Relaxed structures from a DFT study of interstitial Cu at the 90° Shockley partial in Ge (Fd-3m)

They can include metastable forms and reference structures, such as a clean host or a free molecule. Learned potentials proposed many of the starting structures, and made any amorphous part.

The defect in the dipole's cell (CuGe576, net moment 0.5 μB), relaxed in r2SCAN:
577
Lattice="19.6782 -19.7375 0.0104 21.9969 19.7375 -0.0297 0 0 16.0607" pbc="T T T"
Ge 20.51 -16.855 0.017
Ge 22.79 -16.017 0.014
Ge 15.743 -13.561 0.012
Ge 22.698 -13.559 0.011
Ge 18.06 -12.734 0.015
Ge 24.976 -12.694 0.008
Ge 11.01 -10.289 0.011
Ge 18.024 -10.267 0.011
Ge 24.948 -10.252 0.005
Ge 20.346 -9.45 0.009
Ge 20.373 -6.988 0.009
Ge 27.267 -6.996 -0.004
Ge 15.731 -6.157 0.002
Ge 22.697 -6.165 0.005
Ge 29.575 -6.197 0.018
Ge 8.613 -6.14 0.004
Ge 29.607 -3.752 0.023
Ge 15.831 -3.688 0.002
Ge 22.798 -3.704 0.006
Ge 3.83 -2.876 0.017
Ge 18.203 -2.879 0.002
Ge 25.129 -2.882 -0.004
Ge 18.518 -0.427 0.008
Ge 1.133 0.416 0.035
Ge 20.851 0.417 -0.012
Ge 35.538 2.824 -0.002
Ge 7.675 2.918 -0.006
Ge 21.142 2.869 -0.007
Ge 14.357 3.019 0.013
Ge 23.485 3.704 -0.013
Ge 37.839 3.711 -0.003
Ge 16.659 3.764 0
Ge 30.649 6.105 -0.002
Ge 16.721 6.2 0.004
Ge 23.607 6.165 -0.008
Ge 33.002 6.943 -0.017
Ge 19.027 7.005 -0.005
Ge 25.948 6.979 -0.009
Ge 25.982 9.448 -0.01
Ge 12.16 9.457 -0.014
Ge 19.049 9.452 -0.002
Ge 14.46 10.252 0.022
Ge 21.351 10.282 -0.011
Ge 28.313 10.269 -0.001
Ge 21.317 12.738 -0.012
Ge 28.29 12.746 -0.013
Ge 16.723 13.504 -0.016
Ge 23.621 13.565 -0.015
Ge 23.525 16.025 -0.015
Ge 18.9 16.835 -0.016
Ge 31.92 -2.993 0.143
Ge 3.498 -0.413 0.082
Ge 7.951 0.451 0.069
Ge 14.436 12.685 0.056
Ge 13.925 0.642 0.272
Ge 32.534 -0.659 0.646
Ge 11.605 0.65 1.3
Ge 34.814 -0.631 1.734
Ge 11.043 3.001 1.838
Ge 12.199 -6.078 1.942
Ge 12.234 -3.574 1.87
Ge 24.331 0.406 1.937
Ge 8.718 7.067 1.937
Ge 17.054 -16.854 2.024
Ge 19.346 -16.013 2.026
Ge 19.238 -13.557 2.02
Ge 26.127 -13.526 1.999
Ge 14.519 -12.782 2.019
Ge 21.54 -12.732 2.017
Ge 14.508 -10.288 2.009
Ge 21.503 -10.276 2.013
Ge 28.378 -10.249 1.983
Ge 16.846 -9.457 2.021
Ge 30.691 -9.496 2.003
Ge 9.842 -9.43 2.021
Ge 23.806 -9.442 2.014
Ge 30.682 -7.077 2.011
Ge 16.876 -6.979 2.022
Ge 23.829 -6.992 2.013
Ge 9.846 -6.922 2.008
Ge 19.22 -6.168 2.019
Ge 26.139 -6.178 2.005
Ge 5.034 -3.686 2.03
Ge 19.323 -3.702 2.021
Ge 26.222 -3.726 2.007
Ge 35.232 -3.022 2.01
Ge 21.671 -2.876 2.011
Ge 28.537 -2.935 2.042
Ge 7.355 -2.825 2.04
Ge 14.677 -2.814 1.988
Ge 28.753 -0.475 1.969
Ge 21.96 -0.422 1.99
Ge 17.491 0.424 2.037
Ge 39.371 0.419 1.992
Ge 31.72 2.823 2.033
Ge 4.268 2.887 2.014
Ge 17.716 2.881 2.012
Ge 24.633 2.859 1.981
Ge 34.193 3.557 1.99
Ge 20.037 3.705 2.006
Ge 27.017 3.654 1.965
Ge 6.512 3.77 1.979
Ge 13.272 3.898 1.995
Ge 27.122 6.134 1.99
Ge 34.177 6.073 1.983
Ge 20.146 6.162 2.002
Ge 13.3 6.303 2.009
Ge 29.483 6.936 2.019
Ge 15.609 7.034 2.012
Ge 22.464 6.996 1.999
Ge 29.507 9.441 2.004
Ge 15.613 9.461 2.024
Ge 22.5 9.457 1.999
Ge 17.905 10.278 2.005
Ge 24.821 10.282 1.996
Ge 17.869 12.72 2.004
Ge 24.797 12.749 1.996
Ge 20.155 13.555 1.998
Ge 27.116 13.583 1.997
Ge 20.055 16.006 1.991
Ge 22.333 16.847 1.991
Ge 22.02 19.309 2.005
Ge 32.971 -6.287 2.104
Ge 32.967 -3.862 2.143
Ge 15.178 -0.384 2.082
Ge 4.673 0.436 2.087
Ge 7.087 -0.354 2.194
Ge 31.054 0.329 2.268
Ge 11.743 -0.357 3.603
Ge 35.76 0.353 3.844
Ge 11.13 -2.763 3.907
Ge 38.178 -0.44 3.943
Ge 9.888 3.854 3.86
Ge 9.874 6.277 3.92
Ge 20.518 -16.85 4.033
Ge 22.796 -16.009 4.032
Ge 15.733 -13.581 4.022
Ge 22.693 -13.559 4.024
Ge 18.053 -12.749 4.026
Ge 24.98 -12.728 4.018
Ge 11.014 -10.287 4.025
Ge 18.023 -10.282 4.023
Ge 24.94 -10.285 4.017
Ge 20.345 -9.461 4.021
Ge 27.232 -9.468 3.999
Ge 13.343 -9.42 4.01
Ge 20.374 -6.999 4.02
Ge 27.232 -7.041 4.012
Ge 13.354 -6.917 3.983
Ge 29.543 -6.311 4.017
Ge 22.694 -6.169 4.019
Ge 8.682 -6.054 4.027
Ge 15.716 -6.126 4.028
Ge 29.561 -3.904 4.034
Ge 36.341 -3.781 4.044
Ge 22.794 -3.712 4.014
Ge 15.788 -3.646 4.034
Ge 8.671 -3.532 4.019
Ge 3.8 -2.885 4.028
Ge 18.182 -2.863 4.031
Ge 25.116 -2.89 4.011
Ge 3.478 -0.421 4.035
Ge 25.34 -0.433 3.985
Ge 1.151 0.425 4.013
Ge 20.869 0.415 4.033
Ge 27.657 0.384 3.957
Ge 28.112 2.822 4.01
Ge 35.495 2.826 3.976
Ge 14.294 2.908 3.978
Ge 21.158 2.87 4.01
Ge 7.623 3.017 4.013
Ge 16.605 3.712 4.015
Ge 23.504 3.7 3.997
Ge 37.819 3.688 3.991
Ge 16.699 6.165 4.017
Ge 23.618 6.166 4.001
Ge 33.033 6.944 4.01
Ge 19.009 6.983 4.009
Ge 25.962 6.984 3.997
Ge 12.161 7.071 4.013
Ge 19.038 9.434 4.008
Ge 12.153 9.489 4.022
Ge 26.001 9.463 3.998
Ge 14.466 10.242 4.04
Ge 21.34 10.271 4.008
Ge 28.339 10.299 4.007
Ge 21.308 12.728 4.005
Ge 28.338 12.795 3.998
Ge 16.722 13.516 4.023
Ge 23.61 13.554 4.001
Ge 23.505 16.012 3.998
Ge 18.904 16.846 4
Ge 18.498 -0.411 4.085
Ge 14.035 0.448 4.06
Ge 30.519 3.672 4.078
Ge 30.666 6.161 4.072
Ge 14.451 12.664 4.078
Ge 31.806 -3.039 4.175
Cu 31.607 1.516 4.248
Ge 8.052 0.629 4.298
Ge 31.198 -0.745 4.874
Ge 10.362 0.64 5.338
Ge 28.863 -0.659 5.796
Ge 39.352 0.41 5.949
Ge 10.923 2.981 5.867
Ge 17.024 -16.864 6.036
Ge 19.326 -16.028 6.038
Ge 19.227 -13.568 6.037
Ge 26.124 -13.511 6.039
Ge 14.567 -12.735 6.032
Ge 21.531 -12.743 6.034
Ge 14.532 -10.258 6.015
Ge 21.492 -10.287 6.032
Ge 28.385 -10.26 6.002
Ge 23.795 -9.462 6.024
Ge 30.684 -9.464 6.038
Ge 9.839 -9.439 6.036
Ge 16.865 -9.444 6.029
Ge 16.891 -6.975 6.024
Ge 23.81 -7.015 6.028
Ge 30.679 -7.044 6.049
Ge 9.845 -6.933 6.03
Ge 19.232 -6.167 6.027
Ge 26.116 -6.215 6.021
Ge 12.194 -6.087 6.008
Ge 26.165 -3.781 6.025
Ge 5.017 -3.707 6.023
Ge 19.339 -3.706 6.025
Ge 12.22 -3.585 5.981
Ge 28.467 -3.044 6.021
Ge 21.685 -2.876 6.025
Ge 35.184 -2.937 6.034
Ge 7.319 -2.821 6.016
Ge 34.913 -0.476 5.968
Ge 21.979 -0.425 6.033
Ge 24.311 0.421 6.015
Ge 4.273 2.899 6.028
Ge 17.702 2.873 6.024
Ge 24.621 2.873 6.016
Ge 13.232 3.742 5.995
Ge 20.033 3.698 6.015
Ge 26.989 3.691 6.016
Ge 34.37 3.679 6.039
Ge 6.522 3.792 6.042
Ge 13.268 6.187 6.004
Ge 20.142 6.159 6.015
Ge 27.107 6.16 6.015
Ge 34.245 6.153 6.022
Ge 8.733 7.046 5.956
Ge 15.575 6.988 6.026
Ge 22.466 6.985 6.011
Ge 15.595 9.428 6.044
Ge 22.499 9.447 6.011
Ge 29.498 9.462 6.024
Ge 17.897 10.244 6.017
Ge 24.821 10.268 6.009
Ge 17.873 12.686 6.016
Ge 24.791 12.735 6.005
Ge 20.15 13.555 6.012
Ge 27.108 13.565 6.005
Ge 20.061 16.013 6.01
Ge 22.341 16.852 6.007
Ge 22.041 19.318 5.984
Ge 32.978 -6.272 6.091
Ge 14.632 -2.814 6.067
Ge 6.806 -0.384 6.126
Ge 4.503 0.432 6.066
Ge 17.318 0.429 6.094
Ge 29.459 6.974 6.058
Ge 32.962 -3.848 6.152
Ge 14.893 -0.346 6.199
Ge 32.067 2.81 6.231
Ge 32.657 0.35 6.533
Ge 10.228 -0.388 7.615
Ge 10.851 -2.8 7.913
Ge 27.917 0.34 7.885
Ge 36.046 0.375 7.943
Ge 9.89 3.842 7.909
Ge 20.51 -16.855 8.047
Ge 22.79 -16.018 8.044
Ge 15.744 -13.563 8.048
Ge 22.697 -13.56 8.041
Ge 18.06 -12.734 8.048
Ge 24.976 -12.695 8.038
Ge 11.01 -10.292 8.045
Ge 18.024 -10.268 8.043
Ge 24.947 -10.253 8.035
Ge 13.348 -9.451 8.025
Ge 20.346 -9.45 8.041
Ge 27.248 -9.438 8.01
Ge 13.377 -6.963 7.999
Ge 20.373 -6.988 8.04
Ge 27.266 -6.999 8.029
Ge 15.731 -6.157 8.033
Ge 22.696 -6.166 8.037
Ge 8.613 -6.14 8.036
Ge 36.333 -3.806 8.018
Ge 8.528 -3.664 8.025
Ge 15.831 -3.688 8.033
Ge 22.797 -3.705 8.038
Ge 3.83 -2.876 8.047
Ge 18.203 -2.879 8.033
Ge 25.128 -2.883 8.032
Ge 18.519 -0.427 8.038
Ge 25.498 -0.438 7.966
Ge 38.35 -0.438 7.995
Ge 20.852 0.418 8.019
Ge 28.185 2.806 7.979
Ge 7.674 2.918 8.024
Ge 21.147 2.87 8.027
Ge 14.357 3.019 8.044
Ge 23.492 3.703 8.026
Ge 37.848 3.709 8.036
Ge 16.659 3.764 8.03
Ge 30.655 6.092 8.039
Ge 16.721 6.2 8.033
Ge 23.608 6.164 8.023
Ge 9.866 6.263 7.964
Ge 33.005 6.939 8.024
Ge 12.165 7.035 8.007
Ge 19.026 7.005 8.025
Ge 25.95 6.977 8.027
Ge 25.983 9.447 8.022
Ge 12.16 9.456 8.017
Ge 19.049 9.452 8.028
Ge 21.351 10.282 8.019
Ge 28.314 10.267 8.035
Ge 21.317 12.738 8.018
Ge 28.29 12.745 8.019
Ge 16.725 13.499 8.016
Ge 23.621 13.565 8.015
Ge 23.525 16.025 8.015
Ge 18.901 16.832 8.018
Ge 29.573 -6.201 8.052
Ge 29.605 -3.757 8.066
Ge 3.498 -0.413 8.111
Ge 1.133 0.415 8.063
Ge 7.951 0.451 8.099
Ge 35.552 2.818 8.051
Ge 30.59 3.587 8.086
Ge 14.459 10.251 8.052
Ge 14.436 12.683 8.089
Ge 31.917 -3 8.194
Ge 13.924 0.642 8.302
Ge 32.498 -0.681 8.799
Ge 11.604 0.65 9.331
Ge 34.817 -0.639 9.787
Ge 12.233 -3.575 9.901
Ge 11.042 3.001 9.868
Ge 26.126 -13.527 10.03
Ge 21.541 -12.731 10.047
Ge 14.506 -10.294 10.041
Ge 21.504 -10.275 10.044
Ge 28.377 -10.251 10.013
Ge 30.691 -9.499 10.033
Ge 23.806 -9.441 10.045
Ge 30.684 -7.081 10.042
Ge 23.831 -6.991 10.044
Ge 9.845 -6.924 10.039
Ge 19.219 -6.169 10.05
Ge 26.14 -6.174 10.037
Ge 12.198 -6.08 9.972
Ge 26.229 -3.722 10.04
Ge 35.23 -3.032 10.046
Ge 21.671 -2.876 10.043
Ge 14.677 -2.814 10.018
Ge 28.801 -0.461 10.007
Ge 21.958 -0.421 10.022
Ge 24.328 0.406 9.974
Ge 39.379 0.418 10.023
Ge 4.268 2.887 10.044
Ge 17.716 2.881 10.042
Ge 24.65 2.859 10.019
Ge 34.181 3.534 10.034
Ge 27.044 3.648 10.018
Ge 20.037 3.705 10.037
Ge 6.512 3.769 10.009
Ge 13.271 3.898 10.024
Ge 27.128 6.13 10.022
Ge 34.169 6.056 10.026
Ge 20.146 6.162 10.033
Ge 13.299 6.303 10.039
Ge 15.609 7.033 10.042
Ge 22.465 6.996 10.03
Ge 8.717 7.066 9.967
Ge 29.509 9.43 10.036
Ge 22.5 9.457 10.03
Ge 17.906 10.277 10.037
Ge 24.82 10.281 10.027
Ge 17.87 12.719 10.037
Ge 24.796 12.748 10.026
Ge 20.155 13.554 10.029
Ge 27.115 13.584 10.027
Ge 20.057 16.004 10.023
Ge 22.334 16.847 10.022
Ge 22.025 19.308 10.034
Ge 17.062 -16.855 10.06
Ge 19.352 -16.013 10.059
Ge 19.24 -13.557 10.052
Ge 14.512 -12.79 10.052
Ge 16.843 -9.46 10.052
Ge 9.84 -9.433 10.054
Ge 16.875 -6.981 10.053
Ge 32.973 -6.292 10.137
Ge 5.033 -3.685 10.06
Ge 19.323 -3.702 10.052
Ge 28.54 -2.92 10.08
Ge 7.354 -2.825 10.07
Ge 15.177 -0.384 10.112
Ge 4.673 0.436 10.117
Ge 17.49 0.424 10.067
Ge 31.72 2.756 10.141
Ge 29.49 6.924 10.063
Ge 15.613 9.46 10.054
Ge 32.962 -3.871 10.198
Ge 7.086 -0.354 10.224
Ge 31.086 0.355 10.472
Ge 11.742 -0.356 11.634
Ge 11.129 -2.763 11.937
Ge 35.787 0.354 11.872
Ge 9.888 3.854 11.89
Ge 24.981 -12.728 12.048
Ge 24.94 -10.286 12.047
Ge 27.232 -9.468 12.029
Ge 13.337 -9.426 12.04
Ge 27.233 -7.042 12.042
Ge 13.352 -6.922 12.014
Ge 29.543 -6.311 12.046
Ge 22.694 -6.168 12.049
Ge 22.795 -3.712 12.045
Ge 8.67 -3.532 12.049
Ge 25.117 -2.888 12.041
Ge 25.343 -0.432 12.017
Ge 38.193 -0.441 11.975
Ge 1.154 0.425 12.043
Ge 27.656 0.379 11.979
Ge 35.5 2.824 12.012
Ge 14.293 2.909 12.008
Ge 21.159 2.87 12.039
Ge 7.623 3.016 12.043
Ge 16.604 3.713 12.044
Ge 23.506 3.7 12.027
Ge 37.82 3.688 12.023
Ge 16.699 6.165 12.047
Ge 23.62 6.166 12.031
Ge 9.874 6.276 11.951
Ge 33.001 6.929 12.04
Ge 19.009 6.983 12.039
Ge 25.964 6.982 12.026
Ge 12.161 7.07 12.044
Ge 19.038 9.434 12.039
Ge 26.002 9.462 12.028
Ge 21.34 10.271 12.038
Ge 28.339 10.299 12.035
Ge 21.308 12.727 12.036
Ge 28.338 12.795 12.027
Ge 23.61 13.554 12.032
Ge 23.506 16.011 12.028
Ge 18.907 16.845 12.031
Ge 20.522 -16.85 12.065
Ge 22.798 -16.009 12.063
Ge 15.734 -13.582 12.053
Ge 22.694 -13.559 12.055
Ge 18.053 -12.748 12.056
Ge 11.009 -10.3 12.055
Ge 18.024 -10.282 12.053
Ge 20.345 -9.46 12.052
Ge 20.375 -6.999 12.05
Ge 8.681 -6.054 12.057
Ge 15.713 -6.129 12.058
Ge 29.571 -3.907 12.06
Ge 36.343 -3.781 12.077
Ge 15.786 -3.648 12.064
Ge 3.801 -2.884 12.058
Ge 18.18 -2.864 12.061
Ge 3.48 -0.421 12.065
Ge 18.496 -0.411 12.115
Ge 14.035 0.448 12.091
Ge 20.866 0.415 12.064
Ge 28.161 2.809 12.057
Ge 30.648 6.084 12.102
Ge 12.154 9.488 12.052
Ge 14.468 10.239 12.072
Ge 14.454 12.658 12.109
Ge 16.723 13.516 12.056
Ge 31.8 -3.009 12.213
Ge 30.602 3.58 12.168
Ge 8.051 0.628 12.328
Ge 31.232 -0.659 12.762
Ge 10.361 0.64 13.368
Ge 28.912 -0.65 13.788
Ge 10.922 2.981 13.898
Ge 14.529 -10.261 14.044
Ge 28.385 -10.26 14.031
Ge 26.12 -6.209 14.049
Ge 12.192 -6.087 14.037
Ge 12.219 -3.585 14.011
Ge 28.478 -3.028 14.039
Ge 7.319 -2.821 14.046
Ge 34.911 -0.459 13.985
Ge 24.309 0.422 14.041
Ge 39.362 0.412 13.979
Ge 24.625 2.874 14.043
Ge 13.232 3.742 14.025
Ge 20.03 3.698 14.043
Ge 26.996 3.687 14.036
Ge 34.236 6.146 14.041
Ge 13.268 6.187 14.035
Ge 20.142 6.159 14.045
Ge 27.109 6.157 14.045
Ge 8.734 7.045 13.986
Ge 22.466 6.985 14.04
Ge 22.499 9.447 14.041
Ge 29.497 9.46 14.05
Ge 17.897 10.244 14.049
Ge 24.82 10.268 14.038
Ge 17.874 12.686 14.047
Ge 24.791 12.735 14.035
Ge 20.151 13.555 14.043
Ge 27.108 13.565 14.034
Ge 20.063 16.012 14.04
Ge 22.343 16.852 14.038
Ge 22.047 19.319 14.015
Ge 17.028 -16.863 14.065
Ge 19.329 -16.026 14.069
Ge 19.229 -13.566 14.067
Ge 26.125 -13.511 14.07
Ge 14.559 -12.738 14.06
Ge 21.533 -12.742 14.064
Ge 21.494 -10.285 14.062
Ge 23.797 -9.459 14.054
Ge 30.685 -9.464 14.068
Ge 9.838 -9.439 14.062
Ge 16.862 -9.445 14.058
Ge 16.89 -6.976 14.053
Ge 23.814 -7.012 14.057
Ge 30.68 -7.044 14.076
Ge 9.845 -6.934 14.059
Ge 32.98 -6.273 14.119
Ge 19.231 -6.167 14.057
Ge 26.176 -3.773 14.052
Ge 5.017 -3.707 14.053
Ge 19.338 -3.707 14.055
Ge 21.684 -2.876 14.054
Ge 35.177 -2.926 14.059
Ge 14.63 -2.814 14.097
Ge 21.977 -0.424 14.063
Ge 4.503 0.432 14.098
Ge 17.317 0.429 14.124
Ge 32.001 2.798 14.145
Ge 4.275 2.899 14.06
Ge 17.7 2.873 14.054
Ge 34.323 3.67 14.054
Ge 6.523 3.792 14.073
Ge 15.575 6.988 14.057
Ge 29.461 6.973 14.068
Ge 15.596 9.427 14.075
Ge 32.96 -3.852 14.168
Ge 6.806 -0.384 14.157
Ge 14.892 -0.346 14.23
Ge 32.633 0.391 14.444
Ge 10.228 -0.388 15.645
Ge 10.851 -2.8 15.943
Ge 27.927 0.338 15.88
Ge 9.891 3.841 15.939
Ge 27.25 -9.436 16.04
Ge 13.377 -6.962 16.029
Ge 36.33 -3.799 16.041
Ge 25.503 -0.437 15.987
Ge 38.351 -0.435 16.019
Ge 36.049 0.384 15.959
Ge 28.184 2.807 16.005
Ge 30.586 3.604 16.036
Ge 9.867 6.263 15.995
Ge 12.165 7.036 16.038
Ge 13.347 -9.449 16.054
Ge 8.528 -3.664 16.055
